Relaxed structures: I41/amd Sn(100) on Pnma Ir2Si(100)

5 cells of Sn(100) on 3 of Ir2Si(100), with [01-2] along [011]; the film is strained by −0.2% and −1.6% in the plane and +0.9% along its normal. The learned potential PET-MAD placed the film on the substrate, for up to three pairs of terminations. DFT then relaxed up to 6 Å on each side of the interface, with the rest of the substrate held and the rest of the film rigid, and the same atoms of each slab alone.

The strained slab of I41/amd Sn(100) alone (Sn40), relaxed in r2SCAN+rVV10:
40
Lattice="3.9764 7.6457 0 -7.9528 7.6457 0 0 0 22.4" pbc="T T F"
Sn 0.201 4.743 6.776
Sn -2.895 5.033 6.776
Sn -6.16 6.273 6.776
Sn 2.671 6.561 6.776
Sn -0.591 7.802 6.776
Sn -3.689 8.09 6.777
Sn -6.955 9.33 6.776
Sn 1.878 9.621 6.777
Sn -1.388 10.86 6.777
Sn -4.485 11.149 6.776
Sn -2.201 2.464 9.714
Sn 0.313 4.245 9.711
Sn -2.997 5.522 9.712
Sn 2.571 7.051 9.713
Sn -0.481 7.303 9.711
Sn -3.791 8.58 9.713
Sn -6.843 8.833 9.711
Sn -1.278 10.362 9.711
Sn -4.587 11.638 9.712
Sn -2.073 13.42 9.711
Sn 0.169 4.846 12.675
Sn -2.836 4.903 12.676
Sn -6.193 6.376 12.675
Sn 2.731 6.432 12.676
Sn -0.626 7.905 12.675
Sn -3.632 7.961 12.676
Sn -6.989 9.434 12.675
Sn 1.935 9.49 12.676
Sn -4.427 11.02 12.676
Sn -1.422 10.963 12.675
Sn -2.185 2.46 15.608
Sn 0.312 4.265 15.612
Sn -2.98 5.518 15.608
Sn 2.587 7.047 15.608
Sn -0.483 7.323 15.612
Sn -3.776 8.576 15.608
Sn -6.846 8.852 15.612
Sn -1.279 10.381 15.612
Sn -4.571 11.635 15.608
Sn -2.074 13.44 15.612

The interface (Ir60Si30Sn40), relaxed in r2SCAN+rVV10:
130
Lattice="3.9764 7.6457 0 -7.9528 7.6457 0 0 0 38.4" pbc="T T F"
Ir -0.987 2.052 7.513
Ir -4.964 9.698 7.513
Ir -0.987 9.698 7.513
Si -2.979 3.178 8.29
Si 0.998 3.178 8.29
Si -2.979 10.823 8.29
Ir -6.955 8.143 8.45
Ir -2.978 8.143 8.45
Ir 0.998 8.143 8.45
Si -4.968 6.734 8.608
Si -0.992 6.734 8.608
Si 2.985 6.734 8.608
Ir -0.992 4.365 9.037
Ir -4.968 12.011 9.037
Ir -0.992 12.011 9.037
Ir -0.991 1.531 9.989
Ir -4.967 9.177 9.989
Ir -0.991 9.177 9.989
Ir -2.979 5.991 10.081
Ir 0.997 5.991 10.081
Ir -2.979 13.636 10.081
Ir -2.982 3.302 10.816
Ir 0.994 3.302 10.816
Ir -2.982 10.948 10.816
Si -6.957 8.285 10.989
Si -2.981 8.285 10.989
Si 0.995 8.285 10.989
Si -0.994 4.63 11.434
Si -4.971 12.275 11.434
Si -0.994 12.275 11.434
Ir -4.971 7.058 11.773
Ir -0.994 7.058 11.773
Ir 2.982 7.058 11.773
Ir -0.993 2.298 12.503
Ir -4.969 9.943 12.503
Ir -0.993 9.943 12.503
Ir -2.981 5.354 12.729
Ir 0.995 5.353 12.729
Ir -2.981 12.999 12.729
Ir -6.959 8.21 13.443
Ir -2.982 8.21 13.443
Ir 0.994 8.21 13.443
Si -2.982 3.05 13.68
Si 0.994 3.05 13.68
Si -2.982 10.696 13.68
Si -4.971 6.873 14.145
Si -0.994 6.873 14.145
Si 2.982 6.873 14.145
Ir -0.994 4.387 14.382
Ir -4.97 12.033 14.382
Ir -0.994 12.033 14.382
Ir -0.994 1.509 15.107
Ir -4.976 9.167 15.115
Ir -0.989 9.165 15.105
Ir -2.978 6.105 15.347
Ir 1.006 6.093 15.354
Ir -2.993 13.756 15.361
Ir -2.971 3.246 16.067
Ir 0.991 3.252 16.062
Ir -2.982 10.916 16.082
Si -2.979 8.434 16.332
Si -6.972 8.447 16.399
Si 1.002 8.452 16.433
Si -0.988 4.568 16.782
Si -4.968 12.232 16.779
Si -1.004 12.242 16.771
Ir -4.983 7.063 16.99
Ir -0.963 7.057 16.97
Ir 2.959 7.063 17.019
Ir -0.978 2.266 17.727
Ir -4.994 9.941 17.737
Ir -0.979 9.95 17.7
Ir -2.991 5.348 17.979
Ir 1 5.322 18.034
Ir -2.98 13.018 18.046
Ir -2.973 8.267 18.698
Ir -6.979 8.199 18.807
Si -2.941 3.035 18.883
Ir 0.952 8.248 18.879
Si -3.032 10.73 18.873
Si 1.003 2.987 19
Si -0.978 6.643 19.274
Si -4.935 6.852 19.347
Si 3 6.74 19.373
Ir -1.001 4.236 19.684
Ir -4.97 11.902 19.736
Ir -0.963 11.864 19.719
Ir -2.949 6.153 20.549
Sn -1.207 9.261 20.503
Ir 0.987 6.103 20.677
Ir -2.864 13.754 20.7
Sn -7.433 8.556 21.555
Sn 1.573 8.553 21.729
Sn -2.945 3.868 21.795
Sn -4.659 10.134 21.857
Sn 0.375 3.838 21.98
Sn -4.688 7.19 22.227
Sn -1.081 6.896 22.277
Sn -2.137 11.702 22.303
Sn -4.931 13.284 22.32
Sn -3.248 3.959 24.886
Sn -7.368 8.375 24.924
Sn 1.532 8.59 24.923
Sn -0.181 3.788 24.957
Sn -4.871 10.137 24.962
Sn 2.359 5.52 25.145
Sn -1.006 6.863 25.117
Sn -4.066 7.016 25.077
Sn -1.783 9.847 25.102
Sn -2.549 12.938 25.166
Sn -0.045 3.168 28.058
Sn -3.402 4.64 28.057
Sn -0.84 6.226 28.058
Sn 2.165 6.169 28.057
Sn -4.197 7.699 28.057
Sn -7.202 7.755 28.058
Sn 1.37 9.228 28.057
Sn -1.635 9.284 28.058
Sn -4.992 10.757 28.057
Sn -2.43 12.342 28.058
Sn -0.189 3.783 30.99
Sn -3.259 4.059 30.995
Sn 2.308 5.588 30.995
Sn -0.984 6.841 30.99
Sn -4.054 7.117 30.995
Sn -7.346 8.37 30.99
Sn 1.513 8.646 30.995
Sn -1.779 9.899 30.99
Sn -4.849 10.175 30.995
Sn -2.574 12.958 30.99

The interface (Ir60Si30Sn40), relaxed in r2SCAN+rVV10:
130
Lattice="3.9764 7.6457 0 -7.9528 7.6457 0 0 0 38.4" pbc="T T F"
Ir -2.977 5.41 7.607
Ir 0.999 5.41 7.607
Ir -2.977 13.056 7.607
Si -4.969 6.745 7.907
Si -0.992 6.745 7.907
Si 2.984 6.745 7.907
Si -2.978 2.892 8.36
Si 0.999 2.892 8.36
Ir -6.963 8.066 8.371
Ir -2.986 8.066 8.371
Ir 0.99 8.066 8.371
Si -2.978 10.538 8.36
Ir -0.988 4.162 9.007
Ir -4.965 11.807 9.007
Ir -0.988 11.807 9.007
Ir -0.991 1.65 9.852
Ir -4.967 9.295 9.852
Ir -0.991 9.295 9.852
Ir -2.978 5.936 10.078
Ir 0.998 5.936 10.078
Ir -2.978 13.582 10.078
Si -6.957 8.285 10.829
Si -2.981 8.285 10.829
Si 0.996 8.285 10.829
Ir -2.981 3.295 10.866
Ir 0.995 3.295 10.866
Ir -2.981 10.941 10.866
Si -0.994 4.69 11.338
Si -4.97 12.336 11.338
Si -0.994 12.336 11.338
Ir -4.97 7.099 11.678
Ir -0.993 7.099 11.678
Ir 2.983 7.099 11.678
Ir -0.993 2.276 12.44
Ir -4.969 9.921 12.44
Ir -0.993 9.921 12.44
Ir -2.981 5.395 12.684
Ir 0.995 5.395 12.684
Ir -2.981 13.04 12.684
Ir -6.959 8.21 13.363
Ir -2.982 8.21 13.363
Ir 0.994 8.21 13.363
Si -2.982 3.05 13.6
Si 0.994 3.05 13.6
Si -2.982 10.696 13.6
Si -4.971 6.873 14.066
Si -0.994 6.873 14.066
Si 2.982 6.873 14.066
Ir -0.994 4.387 14.303
Ir -4.97 12.033 14.303
Ir -0.994 12.033 14.303
Ir -0.996 1.565 15.04
Ir -4.963 9.211 15.03
Ir -0.998 9.221 15.04
Ir -2.985 6.105 15.276
Ir 0.992 6.106 15.271
Ir -2.975 13.75 15.272
Ir -2.989 3.282 16.036
Ir 0.998 3.259 16.032
Ir -2.981 10.915 16.06
Si -6.961 8.43 16.188
Si -2.986 8.447 16.233
Si 0.994 8.438 16.181
Si -1.005 4.613 16.699
Si -4.978 12.227 16.731
Si -0.985 12.246 16.711
Ir -4.965 7.12 16.845
Ir -1.006 7.126 16.83
Ir 2.983 7.084 16.851
Ir -1 2.338 17.719
Ir -4.971 9.924 17.739
Ir -0.973 9.963 17.773
Ir 0.964 5.411 17.922
Ir -2.952 13.067 17.94
Ir -2.985 5.407 17.993
Ir -6.964 8.157 18.544
Ir 0.997 8.154 18.52
Ir -2.995 8.172 18.609
Si -2.965 10.74 18.835
Si 0.981 3.044 18.9
Si -2.966 3.118 18.921
Si -4.99 6.727 19.144
Si -0.98 6.751 19.124
Si 2.997 6.744 19.196
Ir -4.967 11.992 19.587
Ir -0.942 4.403 19.747
Ir -1.034 12.028 19.772
Ir -1.042 1.28 20.254
Ir -0.964 8.762 20.431
Ir -5.04 8.734 20.485
Sn 1.194 5.196 21.313
Sn -3.175 12.42 21.559
Sn -4.488 6.421 21.841
Sn -1.66 6.38 21.781
Sn -7.28 7.777 21.83
Sn 1.114 8.02 21.912
Sn -0.023 10.871 21.934
Sn -2.929 9.375 21.99
Sn -1.006 3.104 22.123
Sn -5.776 10.409 22.426
Sn 0.085 0.174 24.801
Sn -4.659 6.425 24.84
Sn -1.531 6.354 24.811
Sn 1.018 8.093 24.834
Sn -2.434 9.33 24.904
Sn -3.252 12.412 24.859
Sn -0.848 3.361 24.991
Sn 1.672 5.104 25.01
Sn 0.05 11.088 24.953
Sn -5.404 9.463 25.151
Sn -0.664 2.654 27.941
Sn -4.021 4.126 27.94
Sn -1.459 5.712 27.941
Sn 1.546 5.655 27.94
Sn -4.816 7.185 27.94
Sn 0.751 8.714 27.94
Sn -2.254 8.77 27.941
Sn -5.612 10.243 27.94
Sn -3.05 11.829 27.941
Sn -3.845 14.887 27.941
Sn -0.013 0.211 30.873
Sn -0.808 3.269 30.873
Sn 1.689 5.074 30.878
Sn -1.603 6.327 30.873
Sn -4.673 6.603 30.878
Sn 0.894 8.132 30.878
Sn -2.398 9.385 30.873
Sn -5.468 9.661 30.878
Sn 0.098 11.19 30.878
Sn -3.194 12.444 30.873
